Relaxed crystal structures

Ba(OH)Br·2H2O (P4/nmm), relaxed in r2SCAN+rVV10:
{"group": "P4/nmm", "origin": 2, "cell": {"a": 4.551, "c": 11.561}, "sites": [["Ba", "2c", 0.25, 0.25, 0.1933], ["O", "2c", 0.25, 0.25, 0.5614], ["O", "4f", 0.75, 0.25, 0.331], ["H", "2c", 0.25, 0.25, 0.4783], ["H", "8i", 0.25, 0.5707, 0.6178], ["Br", "2c", 0.25, 0.25, 0.9015]]}

Ba(OH)2·H2O (Pmc21), relaxed in r2SCAN+rVV10:
{"group": "Pmc2_1", "cell": {"a": 3.974, "b": 6.872, "c": 5.82}, "sites": [["Ba", "2a", 0, 0.1813, 0], ["O", "2b", 0.5, 0.9872, 0.2416], ["O", "2a", 0, 0.2771, 0.5017], ["O", "2b", 0.5, 0.4728, 0.9461], ["H", "4c", 0.1992, 0.3662, 0.4844], ["H", "2b", 0.5, 0.9035, 0.1082], ["H", "2b", 0.5, 0.4788, 0.7795]]}

BaBe(OH)4 (I41/a), relaxed in r2SCAN+rVV10:
{"group": "I4_1/a", "origin": 2, "cell": {"a": 5.515, "c": 12.767}, "sites": [["Be", "4a", 0, 0.25, 0.125], ["Ba", "4b", 0, 0.25, 0.625], ["O", "16f", 0.1141, 0.0306, 0.197], ["H", "16f", 0.2484, 0.0912, 0.2382]]}

BaBe(OH)4 (P-1), relaxed in r2SCAN+rVV10:
{"group": "P-1", "cell": {"a": 5.364, "b": 5.741, "c": 7.271, "alpha": 110.04, "beta": 109.81, "gamma": 94.18}, "sites": [["Ba", "2i", 0.058, 0.3437, 0.2439], ["Be", "2i", 0.3865, 0.1442, 0.7658], ["O", "2i", 0.178, 0.2563, 0.612], ["O", "2i", 0.2674, 0.1299, 0.9442], ["O", "2i", 0.3183, 0.6686, 0.1252], ["O", "2i", 0.4041, 0.8465, 0.6358], ["H", "2i", 0.0077, 0.836, 0.4428], ["H", "2i", 0.3383, 0.4984, 0.0513], ["H", "2i", 0.407, 0.124, 0.0683], ["H", "2i", 0.4754, 0.8402, 0.5291]]}

BaSbO2(OH)3 (P-1), relaxed in PBE:
{"group": "P-1", "cell": {"a": 5.91, "b": 6.207, "c": 7.805, "alpha": 96.34, "beta": 115.73, "gamma": 87.52}, "sites": [["Ba", "2i", 0.5781, 0.7016, 0.3314], ["Sb", "2i", 0.1939, 0.1805, 0.1275], ["O", "2i", 0.1852, 0.8734, -0.0062], ["O", "2i", 0.5731, 0.1729, 0.2444], ["O", "2i", 0.2017, 0.4493, 0.2814], ["O", "2i", 0.1775, 0.3045, 0.8918], ["O", "2i", 0.2278, 1.0127, 0.3535], ["H", "2i", 0.0294, 0.4096, 0.8356], ["H", "2i", 0.6459, 0.158, 0.15], ["H", "2i", 1.0755, -0.0774, 0.3004]]}

BaH3BO4 (P-1), relaxed in r2SCAN+rVV10:
{"group": "P-1", "cell": {"a": 5.392, "b": 5.505, "c": 7.9, "alpha": 119.41, "beta": 118.43, "gamma": 81.5}, "sites": [["Ba", "2i", 0.1209, 0.2743, 0.2886], ["B", "2i", 0.3749, 0.1124, 0.7819], ["O", "2i", 0.1991, 0.2582, 0.6538], ["O", "2i", 0.2933, 0.2145, 0.9668], ["O", "2i", 0.6756, 0.219, 0.8825], ["O", "2i", 0.3341, 0.8126, 0.6559], ["H", "2i", 0.9966, 0.1877, 0.564], ["H", "2i", 0.6935, 0.4225, 0.9355], ["H", "2i", 0.458, 0.2145, 0.0966]]}

BaH3BO4 (P21), relaxed in r2SCAN+rVV10:
{"group": "P2_1", "cell": {"a": 4.669, "b": 4.279, "c": 8.637, "beta": 100.18}, "sites": [["Ba", "2a", 0.5016, 0.924, 0.285], ["B", "2a", 0.9461, 0.3599, 0.0734], ["O", "2a", 0.963, 0.0232, 0.0559], ["O", "2a", 0.6353, 0.4441, 0.0847], ["O", "2a", 0.1195, 0.4478, 0.2306], ["O", "2a", 0.7878, 0.4279, 0.4661], ["H", "2a", 0.4998, 0.2958, 0.0246], ["H", "2a", 0.9937, 0.4395, 0.3107], ["H", "2a", 0.9327, 0.2652, 0.4999]]}

BaPd(OH)4 (I4cm), relaxed in r2SCAN+rVV10:
{"group": "I4cm", "cell": {"a": 6.653, "c": 10.401}, "sites": [["Ba", "4a", 0, 0, 0.25], ["Pd", "4b", 0.5, 0, -0.0208], ["O", "8c", 0.1566, 0.6566, 0.1136], ["O", "8c", 0.1502, 0.6502, 0.8432], ["H", "8c", 0.2411, 0.7411, 0.0593], ["H", "8c", 0.0961, 0.5961, 0.7638]]}

Ba2H2B2O5(OH)2 (C2), relaxed in r2SCAN+rVV10:
{"group": "C2", "cell": {"a": 7.961, "b": 4.931, "c": 8.261, "beta": 110.84}, "sites": [["Ba", "4c", 0.0989, 0, 0.2859], ["B", "4c", 0.3542, -0.0494, 0.053], ["O", "2a", 0, 0.3498, 0], ["O", "4c", 0.2296, 0.7003, 0.0421], ["O", "4c", 0.4189, 0.01, 0.2426], ["O", "4c", 0.7645, -0.0004, 0.3751], ["H", "4c", 0.5526, -0.0005, 0.3036], ["H", "4c", 0.7602, 1.0417, 0.2584]]}
